Relaxed structures: In0.125Al0.0625Ga0.8125As/Al0.75Ga0.25As0.75Sb0.25 on GaAs(001)

Each layer is strained to the substrate's lattice, and an alloy is one quasirandom cell.

A superlattice of the two layers (Al20As43Ga25In3Sb5), relaxed in r2SCAN:
96
Lattice="7.9917 0 0 0 7.9917 0 0 0 34.9946" pbc="T T T"
In 0.026 0.004 0.696
Ga 3.994 4.004 0.696
Ga 7.987 3.996 0.663
Ga 3.966 7.982 0.74
As 1.987 3.995 2.125
As 5.998 3.991 2.114
As 5.913 0.007 2.198
As 2.077 0.001 2.26
Al 2.006 2.027 3.607
Ga 5.979 2.015 3.591
Ga 2.003 5.964 3.603
Ga 5.983 5.979 3.553
As 3.996 2.014 5.033
As 7.984 2.002 5.016
As 4.019 5.976 4.997
As 7.963 5.989 4.986
Ga 4.017 4.012 6.43
Ga 7.962 4.012 6.433
Ga 4.016 7.973 6.426
Ga 7.967 7.975 6.43
As 2.007 4.081 7.789
As 1.998 7.902 7.81
As 5.99 0.003 7.902
As 5.976 3.997 7.882
In 2.019 2.008 9.328
Ga 5.974 2.017 9.328
Ga 2.018 5.976 9.308
Ga 5.981 5.979 9.317
As 0.004 5.907 10.7
As 7.896 2.096 10.798
As 4.003 5.991 10.782
As 4.092 1.997 10.884
Ga 4.015 4.02 12.264
Ga 7.976 4.027 12.261
Ga 4.034 7.965 12.258
In 7.97 7.97 12.26
As 2.102 0.003 13.73
As 2.002 4.001 13.684
As 5.994 4.025 13.722
As 5.906 7.972 13.811
Al 2.02 1.996 15.123
Ga 2.022 6.002 15.126
Ga 5.974 2.022 15.16
Ga 5.979 5.976 15.202
As 0.02 1.975 16.545
As 3.98 2.003 16.593
As 0.029 6.014 16.561
As 3.976 5.989 16.607
Al 0.099 3.993 17.93
Al -0.001 0.001 18.02
Ga 4.001 0.002 18.038
Ga 3.925 3.993 18.003
As 1.984 3.998 19.468
Sb 6.019 4.003 19.504
As 1.99 7.99 19.45
As 6.007 7.989 19.491
Al 1.988 1.989 20.874
Al 2.002 6.003 20.889
Al 6.007 1.899 21.025
Al 5.998 6.097 21.043
As 3.943 1.985 22.341
As 0.058 1.983 22.391
As 0.06 6.009 22.397
As 3.947 6.013 22.392
Al 0.122 0.002 23.828
Ga 3.902 0.033 23.811
Al 0.103 3.994 23.818
Al 3.902 3.97 23.78
As 2.016 0.024 25.339
As 2.021 3.97 25.342
Sb 5.988 0.011 25.352
Sb 5.979 3.973 25.355
Al 2.078 6.009 26.723
Al 2.003 1.978 26.821
Ga 5.996 1.991 27.023
Al 5.868 5.99 26.968
As 3.936 1.972 28.348
As 0.068 1.964 28.362
Sb 0.054 6.015 28.366
As 3.899 6.023 28.363
Ga 3.883 3.99 29.73
Al 0.131 3.888 29.844
Ga 3.952 0.012 29.85
Al 0.018 0.094 29.945
As 5.961 0.024 31.315
As 2.045 3.977 31.331
Sb 5.951 3.985 31.27
As 2.011 0.02 31.368
Al 5.937 1.926 32.848
Al 2.045 2.013 32.788
Al 2.022 5.98 32.754
Al 5.964 6.078 32.813
As 0.011 2.079 34.145
As 0.011 5.918 34.146
As 3.973 1.977 34.302
As 3.978 6.014 34.26
